Relaxed point defects in TeMg2Sb2Sr2 (R-3m)

Each is one defect in a periodic cell, named by the atoms that it adds and removes. Nearby atoms may have rearranged, and its site needn't be the most stable one. Unless it was free, the lattice is the bulk crystal's, which may come from another functional.

One Te vacancy (Mg18Sb18Sr18Te8), relaxed in r2SCAN+rVV10:
62
Lattice="-2.3529 -6.7924 11.6815 -2.3529 1.3585 -23.3629 16.4706 6.7924 -11.6815" pbc="T T T"
Mg 9.412 5.432 -28.214
Sb 7.069 4.07 -27.301
Sb 11.764 4.075 -27.302
Sr 4.709 2.716 -25.288
Sr 9.452 2.694 -25.262
Te 9.417 5.427 -23.361
Sr 11.766 4.028 -21.466
Sr 7.057 4.076 -21.436
Sb 4.704 2.718 -19.419
Sb 9.413 2.716 -19.429
Mg 2.352 1.358 -18.512
Mg 7.06 1.357 -18.525
Mg 11.765 1.358 -18.521
Mg 14.115 5.433 -18.524
Mg -2.352 -1.361 -16.52
Mg 2.352 -1.358 -16.517
Mg 4.704 2.717 -16.519
Mg 9.413 2.717 -16.527
Sb -0.01 -2.723 -15.606
Sb 2.354 1.37 -15.606
Sb 7.061 1.357 -15.625
Sb 11.766 1.358 -15.623
Sb 14.118 5.435 -15.621
Sr -2.395 -4.098 -13.578
Sr 0.001 0 -13.604
Sr 4.708 -0.003 -13.606
Sr 9.411 0.001 -13.607
Sr 11.764 4.076 -13.607
Te -2.357 -1.366 -11.681
Te 2.354 -1.359 -11.68
Te 9.41 2.718 -11.683
Sr 0.001 -2.717 -9.756
Sr 2.354 1.358 -9.756
Sr 7.057 1.361 -9.757
Sr 11.764 1.359 -9.759
Sr 14.16 5.457 -9.785
Sb 9.411 -0.012 -7.757
Sb 11.775 4.082 -7.757
Sb -2.353 -4.076 -7.742
Sb -0.001 0 -7.74
Sb 4.704 0.001 -7.738
Mg 2.352 -1.358 -6.836
Mg 7.06 -1.359 -6.844
Mg 9.413 2.716 -6.846
Mg 14.117 2.72 -6.843
Mg 9.413 0.001 -4.851
Mg -2.35 -4.075 -4.839
Mg -0.001 0 -4.842
Mg 4.705 0.001 -4.838
Sb 2.352 -1.358 -3.934
Sb 7.061 -1.359 -3.944
Sr -0.001 -2.669 -1.897
Sr 4.707 -2.718 -1.927
Te -2.349 -4.068 0
Te 2.348 -4.068 -0.002
Te 4.697 0 -0.002
Te 9.42 0 0.002
Sr 7.055 -1.358 1.925
Sr 2.313 -1.336 1.899
Sb 0.001 -2.716 3.939
Sb 4.696 -2.711 3.938
Mg 2.353 -4.074 4.851
